Relaxed structures: Zr3Ti2Pt3

One point defect at a time was put into Zr3Ti2Pt3: Pt-on-Zr antisite; Pt vacancy; Zr interstitial. The perfect cell has 32 atoms. Its lattice was held, and the atoms relaxed.

Zr3Ti2Pt3 (P63/mcm), relaxed in r2SCAN+D3(BJ)-ATM:
{"group": "P6_3/mcm", "cell": {"a": 8.094, "c": 5.14}, "sites": [["Pt", "6g", 0, 0.4052, 0.75], ["Ti", "4d", "1/3", "2/3", 0], ["Zr", "6g", 0, 0.2506, 0.25]]}

A neutral Pt-on-Zr antisite in Zr3Ti2Pt3 (P63/mcm), 32-atom cell, relaxed in r2SCAN:
{"group": "Amm2", "cell": {"a": 10.311, "b": 14.058, "c": 8.117}, "sites": [["Pt", "2a", 0, 0, 0.2448], ["Pt", "2a", 0, 0, 0.5981], ["Pt", "2b", 0.5, 0, 0.5995], ["Pt", "4c", 0.2591, 0, 0.4079], ["Pt", "4d", 0, 0.2068, 0.1983], ["Pt", "4e", 0.5, 0.201, 0.2039], ["Pt", "8f", 0.2513, 0.2028, 0.7971], ["Ti", "8f", 0.1227, 0.1648, 0.4957], ["Ti", "8f", 0.3724, 0.1697, 0.5012], ["Zr", "2b", 0.5, 0, 0.2481], ["Zr", "4c", 0.2528, 0, 0.7469], ["Zr", "4d", 0, 0.1226, 0.8701], ["Zr", "4e", 0.5, 0.1262, 0.8796], ["Zr", "8f", 0.2363, 0.1195, 0.1301]]}

A neutral Pt-on-Zr antisite in Zr3Ti2Pt3 (P63/mcm), 32-atom cell, relaxed in PBEsol:
{"group": "Amm2", "cell": {"a": 10.195, "b": 13.959, "c": 8.059}, "sites": [["Pt", "2a", 0, 0, 0.2457], ["Pt", "2a", 0, 0, 0.5987], ["Pt", "2b", 0.5, 0, 0.5965], ["Pt", "4c", 0.2594, 0, 0.4082], ["Pt", "4d", 0, 0.2069, 0.2001], ["Pt", "4e", 0.5, 0.2017, 0.2042], ["Pt", "8f", 0.2518, 0.2035, 0.7964], ["Ti", "8f", 0.123, 0.1647, 0.4964], ["Ti", "8f", 0.3729, 0.1694, 0.5007], ["Zr", "2b", 0.5, 0, 0.2455], ["Zr", "4c", 0.2522, 0, 0.7477], ["Zr", "4d", 0, 0.1223, 0.8719], ["Zr", "4e", 0.5, 0.1254, 0.8792], ["Zr", "8f", 0.2366, 0.1191, 0.1292]]}

A neutral Pt-on-Zr antisite in Zr3Ti2Pt3 (P63/mcm), 32-atom cell, relaxed in r2SCAN+D3(BJ)-ATM:
{"group": "Amm2", "cell": {"a": 10.281, "b": 14.019, "c": 8.094}, "sites": [["Pt", "2a", 0, 0, 0.4009], ["Pt", "2b", 0.5, 0, 0.4022], ["Pt", "2b", 0.5, 0, 0.756], ["Pt", "4c", 0.241, 0, 0.592], ["Pt", "4d", 0, 0.2011, 0.796], ["Pt", "4e", 0.5, 0.2069, 0.8014], ["Pt", "8f", 0.2487, 0.2029, 0.2029], ["Ti", "8f", 0.1275, 0.1697, 0.4989], ["Ti", "8f", 0.3772, 0.1648, 0.5043], ["Zr", "2a", 0, 0, 0.7526], ["Zr", "4c", 0.2473, 0, 0.2526], ["Zr", "4d", 0, 0.1258, 0.1202], ["Zr", "4e", 0.5, 0.1223, 0.1293], ["Zr", "8f", 0.2636, 0.1193, 0.8703]]}

A neutral Pt vacancy in Zr3Ti2Pt3 (P63/mcm), 32-atom cell, relaxed in r2SCAN:
{"group": "Amm2", "cell": {"a": 10.311, "b": 14.058, "c": 8.117}, "sites": [["Pt", "2b", 0.5, 0, 0.5946], ["Pt", "4c", 0.2554, 0, 0.4035], ["Pt", "4d", 0, 0.205, 0.205], ["Pt", "4e", 0.5, 0.2028, 0.1981], ["Pt", "8f", 0.2464, 0.1992, 0.7935], ["Ti", "8f", 0.1263, 0.1708, 0.4985], ["Ti", "8f", 0.3743, 0.1673, 0.4951], ["Zr", "2a", 0, 0, 0.2985], ["Zr", "2b", 0.5, 0, 0.2458], ["Zr", "4c", 0.25, 0, 0.7431], ["Zr", "4d", 0, 0.1241, 0.8881], ["Zr", "4e", 0.5, 0.1253, 0.8694], ["Zr", "8f", 0.2491, 0.1242, 0.1262]]}

A neutral Pt vacancy in Zr3Ti2Pt3 (P63/mcm), 32-atom cell, relaxed in PBEsol:
{"group": "Amm2", "cell": {"a": 10.195, "b": 13.959, "c": 8.059}, "sites": [["Pt", "2b", 0.5, 0, 0.5934], ["Pt", "4c", 0.2548, 0, 0.4047], ["Pt", "4d", 0, 0.2061, 0.2063], ["Pt", "4e", 0.5, 0.2038, 0.1987], ["Pt", "8f", 0.246, 0.2002, 0.7936], ["Ti", "8f", 0.1257, 0.1685, 0.4983], ["Ti", "8f", 0.374, 0.1676, 0.4955], ["Zr", "2a", 0, 0, 0.2896], ["Zr", "2b", 0.5, 0, 0.2458], ["Zr", "4c", 0.2497, 0, 0.7455], ["Zr", "4d", 0, 0.1235, 0.8881], ["Zr", "4e", 0.5, 0.1245, 0.8702], ["Zr", "8f", 0.249, 0.1244, 0.1253]]}

A neutral Pt vacancy in Zr3Ti2Pt3 (P63/mcm), 32-atom cell, relaxed in r2SCAN+D3(BJ)-ATM:
{"group": "Amm2", "cell": {"a": 10.281, "b": 14.019, "c": 8.094}, "sites": [["Pt", "2a", 0, 0, 0.4057], ["Pt", "4c", 0.2447, 0, 0.5963], ["Pt", "4d", 0, 0.2029, 0.8019], ["Pt", "4e", 0.5, 0.205, 0.7949], ["Pt", "8f", 0.2535, 0.1993, 0.2064], ["Ti", "8f", 0.1258, 0.1674, 0.5049], ["Ti", "8f", 0.3739, 0.1705, 0.5014], ["Zr", "2a", 0, 0, 0.7548], ["Zr", "2b", 0.5, 0, 0.7021], ["Zr", "4c", 0.2504, 0, 0.2563], ["Zr", "4d", 0, 0.1249, 0.1304], ["Zr", "4e", 0.5, 0.1236, 0.1119], ["Zr", "8f", 0.251, 0.124, 0.8742]]}

A neutral Zr interstitial in Zr3Ti2Pt3 (P63/mcm), 32-atom cell, relaxed in r2SCAN:
33
Lattice="8.1165 0 0 -4.0583 7.0291 0 0 0 10.3109" pbc="T T T"
Pt 5.143 0.042 1.303
Zr 0.189 0.074 1.326
Ti 2.632 0.054 1.289
Zr -1.127 2.219 1.307
Pt 1.637 2.677 1.305
Pt -2.368 4.53 1.316
Zr 2.92 4.963 1.31
Zr 4.165 2.412 2.682
Ti 0.11 4.765 2.671
Zr 6.317 0.038 3.85
Zr 1.064 1.756 3.854
Zr -2.928 5.46 3.854
Pt 3.473 0.036 3.992
Pt -1.528 2.991 4.03
Pt 2.47 4.22 4.036
Ti 0.118 4.764 5.233
Ti 4.176 2.41 5.294
Zr 2.145 0.074 6.496
Pt 4.98 0.066 6.485
Zr -0.895 1.825 6.491
Pt 1.739 2.88 6.485
Pt -2.312 4.293 6.484
Zr 3.171 5.342 6.494
Ti 4.176 2.405 7.761
Ti 0.119 4.761 7.762
Pt 3.486 0.065 9.005
Pt -1.559 2.979 8.951
Pt 2.497 4.19 8.954
Zr 6.313 0.066 9.114
Zr 1.099 1.737 9.114
Zr -2.954 5.431 9.117
Ti 4.172 2.412 10.221
Ti 0.115 4.756 10.276

A neutral Zr interstitial in Zr3Ti2Pt3 (P63/mcm), 32-atom cell, relaxed in PBEsol (doubtful: a reported test of magnetic order or of stability may not show what is said of it):
33
Lattice="8.0595 0 0 -4.0297 6.9797 0 0 0 10.1947" pbc="T T T"
Pt 5.126 0.038 1.29
Zr 0.183 0.073 1.31
Ti 2.625 0.06 1.283
Zr -1.125 2.21 1.295
Pt 1.614 2.639 1.291
Pt -2.356 4.52 1.301
Zr 2.901 4.917 1.298
Zr 4.14 2.4 2.636
Ti 0.112 4.727 2.626
Zr 6.279 0.04 3.807
Zr 1.057 1.737 3.812
Zr -2.913 5.426 3.813
Pt 3.459 0.037 3.946
Pt -1.522 2.974 3.99
Pt 2.45 4.185 3.996
Ti 4.145 2.391 5.223
Ti 0.115 4.732 5.163
Zr 2.126 0.073 6.421
Pt 4.934 0.065 6.412
Zr -0.887 1.806 6.418
Pt 1.73 2.868 6.412
Pt -2.294 4.255 6.41
Zr 3.149 5.312 6.42
Ti 4.145 2.387 7.68
Ti 0.116 4.729 7.682
Pt -1.553 2.963 8.845
Pt 2.475 4.155 8.849
Pt 3.471 0.065 8.901
Zr 6.276 0.064 9.011
Zr 1.086 1.719 9.007
Zr -2.936 5.4 9.01
Ti 4.145 2.397 10.123
Ti 0.116 4.72 10.178

A neutral Zr interstitial in Zr3Ti2Pt3 (P63/mcm), 32-atom cell, relaxed in r2SCAN+D3(BJ)-ATM:
33
Lattice="8.094 0 0 -4.047 7.0096 0 0 0 10.2807" pbc="T T T"
Pt 5.129 0.041 1.299
Zr 0.189 0.074 1.322
Ti 2.622 0.055 1.286
Zr -1.123 2.21 1.304
Pt 1.632 2.669 1.3
Pt -2.361 4.517 1.311
Zr 2.913 4.951 1.307
Zr 4.155 2.406 2.673
Ti 0.11 4.751 2.662
Zr 6.302 0.039 3.84
Zr 1.062 1.748 3.844
Zr -2.922 5.446 3.844
Pt 3.464 0.036 3.979
Pt -1.523 2.982 4.018
Pt 2.463 4.208 4.024
Ti 0.117 4.751 5.217
Ti 4.165 2.403 5.276
Zr 2.136 0.073 6.477
Pt 4.965 0.066 6.467
Zr -0.89 1.816 6.472
Pt 1.734 2.873 6.467
Pt -2.306 4.28 6.465
Zr 3.164 5.332 6.475
Ti 4.165 2.398 7.739
Ti 0.119 4.748 7.74
Pt -1.554 2.971 8.925
Pt 2.49 4.178 8.929
Pt 3.477 0.065 8.98
Zr 6.298 0.066 9.086
Zr 1.095 1.73 9.085
Zr -2.948 5.419 9.088
Ti 4.161 2.406 10.194
Ti 0.114 4.742 10.248
